Relaxed structures from a DFT study of interstitial Si at the 90° Shockley partial in Si (Fd-3m)

They can include metastable forms and reference structures, such as a clean host or a free molecule. Learned potentials proposed many of the starting structures, and made any amorphous part.

The defect in the dipole's cell (Si577, charge +2, net moment 0.7 μB), relaxed in r2SCAN:
577
Lattice="18.8602 -18.9094 0.0129 21.0645 18.9094 -0.0214 0 0 15.3992" pbc="T T T"
Si 19.647 -16.151 0.018
Si 21.836 -15.35 0.018
Si 21.739 -12.992 0.01
Si 17.295 -12.204 0.007
Si 23.925 -12.164 0.006
Si 17.26 -9.839 0.006
Si 19.485 -9.056 0.004
Si 19.512 -6.695 0.005
Si 8.262 -5.888 0.006
Si 15.067 -5.899 0.001
Si 21.738 -5.907 0.001
Si 34.825 -3.638 0.04
Si 15.163 -3.533 0.002
Si 21.833 -3.548 0.001
Si 3.691 -2.76 0.019
Si 17.435 -2.759 0.003
Si 17.73 -0.408 0.013
Si 24.366 -0.408 0.04
Si 36.738 -0.411 0.009
Si 1.105 0.397 0.034
Si 19.969 0.396 0.003
Si 26.647 0.357 0.04
Si 34.523 0.363 0.003
Si 20.254 2.746 0.007
Si 27.002 2.706 0.035
Si 7.342 2.788 0
Si 13.741 2.893 0.014
Si 29.32 3.448 0.023
Si 22.503 3.542 0.012
Si 15.949 3.604 0.004
Si 29.357 5.84 0.015
Si 16.015 5.94 0.001
Si 22.617 5.901 0.004
Si 31.609 6.644 -0.007
Si 18.226 6.707 -0.001
Si 24.862 6.674 0.012
Si 24.895 9.042 0.002
Si 18.252 9.053 -0.001
Si 13.851 9.822 0.004
Si 20.459 9.846 -0.004
Si 27.131 9.823 0.007
Si 13.833 12.156 0.01
Si 20.43 12.203 -0.005
Si 27.107 12.199 -0.003
Si 16.03 12.936 0.011
Si 22.639 12.991 -0.006
Si 22.547 15.351 -0.005
Si 18.121 16.134 0.004
Si 3.364 -0.4 0.083
Si 7.634 0.425 0.073
Si 13.342 0.611 0.264
Si 11.131 0.615 1.257
Si 31.394 0.412 1.562
Si 11.719 -3.43 1.805
Si 10.575 2.867 1.759
Si 16.328 -16.139 1.935
Si 18.531 -15.345 1.941
Si 18.421 -12.989 1.934
Si 25.027 -12.956 1.919
Si 13.954 -12.201 1.932
Si 20.628 -12.207 1.933
Si 20.584 -9.854 1.929
Si 13.917 -9.827 1.923
Si 27.189 -9.811 1.897
Si 22.79 -9.068 1.928
Si 29.408 -9.08 1.911
Si 9.433 -9.048 1.935
Si 16.151 -9.043 1.935
Si 29.401 -6.754 1.911
Si 16.172 -6.674 1.938
Si 22.801 -6.726 1.927
Si 9.437 -6.642 1.926
Si 25.011 -5.973 1.913
Si 31.587 -5.955 1.942
Si 18.415 -5.903 1.934
Si 11.687 -5.83 1.866
Si 25.043 -3.642 1.913
Si 31.568 -3.606 1.93
Si 4.841 -3.537 1.948
Si 18.512 -3.542 1.94
Si 27.246 -2.949 1.916
Si 20.759 -2.755 1.932
Si 33.73 -2.791 1.949
Si 14.053 -2.706 1.907
Si 20.997 -0.4 1.945
Si 23.245 0.4 1.93
Si 37.766 0.418 1.933
Si 23.598 2.744 1.938
Si 30.662 2.681 1.863
Si 4.08 2.761 1.935
Si 16.962 2.751 1.932
Si 19.187 3.543 1.933
Si 32.889 3.526 1.908
Si 6.233 3.609 1.903
Si 12.709 3.729 1.917
Si 19.297 5.899 1.926
Si 25.982 5.873 1.936
Si 32.794 5.895 1.911
Si 12.733 6.037 1.922
Si 28.248 6.622 1.949
Si 14.947 6.739 1.924
Si 21.52 6.695 1.926
Si 8.346 6.773 1.856
Si 28.27 9.024 1.932
Si 14.954 9.069 1.926
Si 21.559 9.055 1.923
Si 17.159 9.835 1.926
Si 23.783 9.843 1.923
Si 17.133 12.175 1.93
Si 23.762 12.209 1.922
Si 19.321 12.988 1.921
Si 25.985 13.005 1.922
Si 19.233 15.341 1.921
Si 21.418 16.144 1.92
Si 21.121 18.506 1.934
Si 7.064 -2.709 1.956
Si 27.512 -0.647 1.989
Si 14.522 -0.377 2.008
Si 33.545 -0.427 1.967
Si 4.49 0.414 2.005
Si 16.739 0.396 1.961
Si 25.889 3.501 1.951
Si 6.799 -0.342 2.109
Si 29.724 -0.574 2.747
Si 11.23 -0.345 3.462
Si 9.469 3.685 3.694
Si 26.086 -9.078 3.833
Si 12.78 -9.034 3.843
Si 26.078 -6.753 3.844
Si 12.791 -6.635 3.823
Si 28.298 -6.057 3.847
Si 28.261 -3.753 3.848
Si 30.371 -2.816 3.836
Si 10.66 -2.653 3.753
Si 13.68 2.781 3.823
Si 34.06 2.77 3.849
Si 29.413 3.274 3.848
Si 36.271 3.573 3.848
Si 29.395 5.734 3.845
Si 15.992 5.9 3.845
Si 22.623 5.908 3.85
Si 9.45 6.011 3.759
Si 31.624 6.631 3.841
Si 18.207 6.681 3.848
Si 24.869 6.689 3.848
Si 11.643 6.779 3.841
Si 18.243 9.031 3.845
Si 11.639 9.101 3.841
Si 24.911 9.064 3.845
Si 13.851 9.847 3.841
Si 20.449 9.836 3.846
Si 27.152 9.859 3.842
Si 13.834 12.183 3.841
Si 20.424 12.193 3.844
Si 27.151 12.252 3.841
Si 16.027 12.971 3.842
Si 22.63 12.985 3.844
Si 22.534 15.344 3.845
Si 18.135 16.149 3.845
Si 19.649 -16.144 3.872
Si 21.838 -15.345 3.871
Si 15.095 -12.978 3.86
Si 21.733 -12.993 3.861
Si 17.313 -12.197 3.864
Si 23.927 -12.199 3.855
Si 10.549 -9.874 3.856
Si 23.884 -9.857 3.852
Si 17.27 -9.835 3.858
Si 19.492 -9.058 3.857
Si 19.515 -6.699 3.857
Si 15.052 -5.873 3.862
Si 21.736 -5.914 3.855
Si 8.326 -5.807 3.86
Si 21.828 -3.558 3.857
Si 34.83 -3.591 3.855
Si 15.121 -3.497 3.87
Si 8.314 -3.392 3.853
Si 3.669 -2.765 3.865
Si 24.052 -2.78 3.85
Si 17.412 -2.748 3.868
Si 3.35 -0.403 3.879
Si 17.696 -0.397 3.932
Si 24.266 -0.424 3.854
Si 36.75 -0.394 3.867
Si 26.499 0.316 3.852
Si 1.122 0.408 3.867
Si 13.426 0.423 3.901
Si 19.955 0.396 3.894
Si 34.54 0.441 3.858
Si 27.023 2.64 3.851
Si 20.257 2.746 3.86
Si 7.295 2.893 3.857
Si 15.897 3.548 3.85
Si 22.504 3.545 3.855
Si 7.703 0.603 4.127
Si 29.707 -0.521 4.976
Si 9.906 0.606 5.125
Si 10.445 2.851 5.625
Si 11.708 -3.44 5.739
Si 27.499 -0.639 5.729
Si 33.54 -0.428 5.741
Si 12.657 3.586 5.75
Si 28.248 6.62 5.742
Si 8.358 6.748 5.71
Si 16.33 -16.141 5.807
Si 18.533 -15.348 5.805
Si 18.423 -12.99 5.795
Si 25.022 -12.945 5.795
Si 13.952 -12.203 5.784
Si 20.63 -12.208 5.791
Si 20.585 -9.853 5.787
Si 13.916 -9.828 5.77
Si 27.194 -9.827 5.754
Si 9.431 -9.053 5.78
Si 22.792 -9.069 5.779
Si 29.403 -9.065 5.78
Si 16.151 -9.048 5.782
Si 9.434 -6.651 5.781
Si 16.176 -6.682 5.779
Si 22.802 -6.724 5.783
Si 29.396 -6.743 5.787
Si 25.01 -5.965 5.775
Si 18.419 -5.91 5.782
Si 31.581 -5.938 5.755
Si 11.681 -5.837 5.761
Si 18.521 -3.55 5.784
Si 25.046 -3.634 5.788
Si 31.557 -3.586 5.764
Si 4.825 -3.548 5.781
Si 27.255 -2.947 5.786
Si 20.768 -2.757 5.786
Si 33.725 -2.789 5.757
Si 7.035 -2.709 5.771
Si 14.013 -2.7 5.819
Si 21.038 -0.406 5.801
Si 4.32 0.406 5.838
Si 23.271 0.399 5.792
Si 37.794 0.418 5.793
Si 16.945 2.745 5.78
Si 23.603 2.745 5.771
Si 30.657 2.681 5.84
Si 4.078 2.771 5.788
Si 19.176 3.535 5.777
Si 25.892 3.502 5.751
Si 32.887 3.524 5.787
Si 6.237 3.628 5.802
Si 12.701 5.933 5.753
Si 19.293 5.894 5.773
Si 25.983 5.874 5.76
Si 32.791 5.894 5.772
Si 14.914 6.698 5.761
Si 21.517 6.69 5.771
Si 14.938 9.039 5.755
Si 28.269 9.022 5.751
Si 21.557 9.051 5.769
Si 17.147 9.819 5.761
Si 23.781 9.838 5.767
Si 17.128 12.165 5.754
Si 23.756 12.203 5.766
Si 19.318 12.983 5.766
Si 25.977 12.997 5.762
Si 19.235 15.34 5.767
Si 21.424 16.145 5.773
Si 21.166 18.513 5.791
Si 6.529 -0.375 5.89
Si 16.572 0.403 5.854
Si 14.254 -0.338 5.95
Si 31.397 0.414 6.165
Si 9.815 -0.377 7.309
Si 10.41 -2.685 7.596
Si 9.466 3.675 7.585
Si 9.441 5.999 7.637
Si 19.647 -16.15 7.737
Si 21.836 -15.349 7.729
Si 15.073 -12.998 7.718
Si 21.739 -12.991 7.718
Si 17.294 -12.205 7.719
Si 23.925 -12.163 7.713
Si 10.549 -9.866 7.71
Si 17.26 -9.839 7.714
Si 23.898 -9.821 7.707
Si 12.784 -9.056 7.696
Si 19.485 -9.056 7.712
Si 26.106 -9.041 7.681
Si 12.812 -6.67 7.674
Si 19.512 -6.695 7.714
Si 26.125 -6.701 7.697
Si 8.262 -5.888 7.704
Si 15.067 -5.9 7.706
Si 21.738 -5.907 7.711
Si 28.341 -5.942 7.713
Si 28.393 -3.6 7.723
Si 34.823 -3.637 7.665
Si 8.188 -3.514 7.698
Si 15.163 -3.533 7.706
Si 21.835 -3.548 7.718
Si 3.69 -2.76 7.725
Si 17.435 -2.759 7.709
Si 24.065 -2.758 7.715
Si 17.731 -0.408 7.72
Si 24.363 -0.408 7.693
Si 36.739 -0.411 7.704
Si 19.969 0.396 7.712
Si 26.643 0.358 7.685
Si 34.524 0.363 7.702
Si 20.254 2.746 7.701
Si 26.999 2.707 7.672
Si 34.023 2.703 7.725
Si 7.342 2.789 7.702
Si 13.741 2.892 7.711
Si 29.317 3.447 7.68
Si 22.503 3.542 7.693
Si 36.234 3.547 7.715
Si 15.949 3.604 7.699
Si 29.356 5.839 7.677
Si 16.014 5.94 7.689
Si 22.617 5.901 7.694
Si 31.608 6.643 7.692
Si 11.646 6.743 7.675
Si 18.225 6.707 7.694
Si 24.862 6.674 7.684
Si 24.895 9.042 7.688
Si 11.641 9.067 7.679
Si 18.252 9.054 7.689
Si 13.848 9.828 7.668
Si 20.459 9.846 7.693
Si 27.131 9.822 7.677
Si 13.83 12.165 7.661
Si 20.429 12.203 7.693
Si 27.107 12.199 7.683
Si 16.029 12.937 7.669
Si 22.639 12.991 7.695
Si 22.546 15.351 7.7
Si 18.119 16.134 7.681
Si 30.609 -2.855 7.768
Si 3.363 -0.4 7.808
Si 1.103 0.398 7.782
Si 7.634 0.426 7.777
Si 13.344 0.61 7.963
Si 31.212 -0.622 8.238
Si 11.133 0.614 8.955
Si 33.312 -0.637 9.448
Si 11.718 -3.428 9.505
Si 10.577 2.864 9.457
Si 18.415 -12.996 9.644
Si 25.026 -12.96 9.622
Si 13.893 -12.261 9.638
Si 20.625 -12.203 9.639
Si 13.89 -9.868 9.629
Si 20.594 -9.844 9.634
Si 27.185 -9.821 9.603
Si 16.128 -9.068 9.639
Si 29.399 -9.094 9.619
Si 9.43 -9.042 9.634
Si 22.804 -9.043 9.633
Si 29.397 -6.773 9.627
Si 16.162 -6.691 9.642
Si 22.834 -6.691 9.633
Si 9.436 -6.639 9.626
Si 31.613 -6.083 9.637
Si 18.407 -5.911 9.639
Si 25.051 -5.905 9.623
Si 11.686 -5.827 9.567
Si 31.63 -3.784 9.644
Si 25.144 -3.553 9.631
Si 4.84 -3.545 9.649
Si 18.51 -3.546 9.646
Si 33.773 -2.924 9.613
Si 20.759 -2.753 9.641
Si 27.366 -2.779 9.643
Si 14.052 -2.703 9.608
Si 21.022 -0.399 9.644
Si 27.613 -0.43 9.649
Si 23.282 0.401 9.621
Si 4.085 2.758 9.639
Si 16.966 2.757 9.631
Si 23.594 2.75 9.617
Si 32.726 3.381 9.626
Si 19.193 3.546 9.632
Si 25.872 3.521 9.601
Si 6.235 3.606 9.607
Si 12.711 3.726 9.615
Si 32.718 5.798 9.617
Si 19.298 5.903 9.624
Si 25.972 5.89 9.61
Si 12.735 6.033 9.619
Si 14.949 6.736 9.609
Si 21.524 6.692 9.623
Si 28.227 6.667 9.602
Si 8.344 6.766 9.559
Si 14.955 9.064 9.599
Si 21.559 9.053 9.621
Si 28.258 9.052 9.606
Si 17.158 9.835 9.612
Si 23.786 9.836 9.618
Si 17.127 12.174 9.606
Si 23.762 12.202 9.621
Si 19.314 12.986 9.616
Si 25.986 12.996 9.617
Si 19.215 15.339 9.614
Si 21.402 16.14 9.621
Si 16.308 -16.162 9.662
Si 18.515 -15.355 9.656
Si 7.062 -2.712 9.656
Si 14.526 -0.374 9.71
Si 4.496 0.411 9.717
Si 16.742 0.402 9.666
Si 29.818 0.388 9.718
Si 37.665 0.384 9.687
Si 30.369 2.692 9.653
Si 21.059 18.496 9.663
Si 6.803 -0.345 9.813
Si 11.232 -0.344 11.161
Si 9.471 3.677 11.393
Si 12.771 -9.037 11.543
Si 26.101 -9.047 11.533
Si 26.118 -6.709 11.545
Si 12.789 -6.637 11.522
Si 28.331 -5.967 11.547
Si 10.659 -2.651 11.452
Si 33.922 2.64 11.55
Si 13.684 2.782 11.523
Si 36.166 3.489 11.548
Si 15.899 3.557 11.549
Si 15.991 5.911 11.543
Si 22.627 5.905 11.549
Si 29.326 5.891 11.545
Si 9.45 6 11.458
Si 31.595 6.632 11.541
Si 18.208 6.689 11.548
Si 24.873 6.682 11.548
Si 11.643 6.763 11.541
Si 18.238 9.041 11.544
Si 11.64 9.079 11.54
Si 24.911 9.058 11.545
Si 13.866 9.781 11.54
Si 20.448 9.834 11.545
Si 27.15 9.857 11.542
Si 13.861 12.091 11.54
Si 20.416 12.191 11.543
Si 27.15 12.248 11.541
Si 16.035 12.92 11.542
Si 22.626 12.978 11.543
Si 22.521 15.335 11.544
Si 18.121 16.14 11.545
Si 19.655 -16.149 11.572
Si 21.841 -15.342 11.57
Si 15.039 -13.045 11.56
Si 21.74 -12.988 11.56
Si 17.269 -12.233 11.564
Si 23.933 -12.186 11.554
Si 10.546 -9.873 11.556
Si 17.252 -9.864 11.558
Si 23.9 -9.838 11.552
Si 19.479 -9.068 11.557
Si 19.517 -6.705 11.556
Si 15.048 -5.875 11.562
Si 21.743 -5.903 11.554
Si 8.324 -5.807 11.559
Si 34.85 -3.656 11.556
Si 28.398 -3.631 11.552
Si 15.119 -3.497 11.57
Si 21.853 -3.546 11.556
Si 8.314 -3.393 11.553
Si 30.608 -2.908 11.552
Si 3.661 -2.775 11.564
Si 17.408 -2.745 11.568
Si 24.083 -2.745 11.55
Si 30.765 -0.583 11.562
Si 3.338 -0.414 11.577
Si 17.708 -0.394 11.632
Si 24.329 -0.393 11.555
Si 36.489 -0.437 11.567
Si 34.078 0.253 11.559
Si 1.105 0.399 11.566
Si 13.427 0.425 11.6
Si 19.976 0.397 11.595
Si 26.561 0.41 11.554
Si 20.267 2.749 11.56
Si 26.946 2.748 11.552
Si 7.299 2.887 11.557
Si 22.518 3.542 11.555
Si 29.238 3.53 11.55
Si 7.712 0.599 11.826
Si 9.912 0.605 12.826
Si 10.449 2.85 13.326
Si 27.19 -9.839 13.447
Si 11.708 -3.437 13.437
Si 29.811 0.387 13.403
Si 37.693 0.383 13.438
Si 30.368 2.691 13.449
Si 8.355 6.739 13.406
Si 16.311 -16.164 13.479
Si 18.517 -15.359 13.489
Si 18.417 -12.998 13.485
Si 25.022 -12.95 13.491
Si 13.892 -12.261 13.478
Si 20.627 -12.204 13.484
Si 13.89 -9.868 13.464
Si 20.594 -9.845 13.481
Si 16.13 -9.072 13.477
Si 29.394 -9.082 13.471
Si 9.428 -9.047 13.48
Si 22.804 -9.045 13.474
Si 29.393 -6.765 13.471
Si 16.166 -6.698 13.474
Si 22.833 -6.691 13.477
Si 9.434 -6.648 13.48
Si 31.611 -6.082 13.464
Si 18.411 -5.917 13.476
Si 25.048 -5.901 13.466
Si 11.679 -5.833 13.459
Si 31.628 -3.784 13.46
Si 4.824 -3.557 13.479
Si 18.518 -3.554 13.476
Si 25.141 -3.55 13.472
Si 33.769 -2.922 13.495
Si 20.767 -2.755 13.475
Si 27.365 -2.781 13.462
Si 7.033 -2.713 13.469
Si 14.012 -2.697 13.517
Si 21.064 -0.405 13.502
Si 27.604 -0.431 13.466
Si 4.328 0.403 13.523
Si 16.574 0.409 13.549
Si 23.31 0.4 13.503
Si 4.082 2.767 13.482
Si 16.947 2.751 13.48
Si 23.6 2.751 13.492
Si 32.725 3.382 13.471
Si 19.182 3.538 13.478
Si 25.876 3.521 13.504
Si 6.239 3.625 13.498
Si 12.66 3.583 13.451
Si 32.717 5.798 13.467
Si 12.704 5.928 13.455
Si 19.294 5.898 13.474
Si 25.973 5.89 13.486
Si 14.917 6.692 13.473
Si 21.521 6.688 13.473
Si 28.227 6.667 13.489
Si 14.941 9.031 13.479
Si 21.557 9.049 13.47
Si 28.257 9.05 13.477
Si 17.146 9.818 13.474
Si 23.783 9.83 13.471
Si 17.124 12.163 13.477
Si 23.755 12.196 13.467
Si 19.313 12.981 13.47
Si 25.977 12.988 13.465
Si 19.219 15.337 13.473
Si 21.41 16.14 13.472
Si 21.104 18.503 13.462
Si 6.534 -0.379 13.583
Si 14.256 -0.335 13.648
Si 33.301 -0.637 13.664
Si 31.206 -0.623 14.885
Si 9.816 -0.377 15.01
Si 30.607 -2.86 15.338
Si 10.41 -2.685 15.295
Si 9.466 3.675 15.284
Si 9.441 5.998 15.335
Si 15.074 -12.997 15.4
Si 10.549 -9.865 15.404
Si 23.897 -9.822 15.401
Si 12.785 -9.055 15.39
Si 26.105 -9.043 15.371
Si 12.812 -6.67 15.368
Si 26.124 -6.704 15.383
Si 28.34 -5.945 15.387
Si 28.391 -3.603 15.385
Si 8.188 -3.514 15.397
Si 24.063 -2.758 15.392
Si 34.025 2.704 15.372
Si 36.235 3.547 15.378
Si 11.645 6.743 15.373
Si 11.642 9.066 15.375
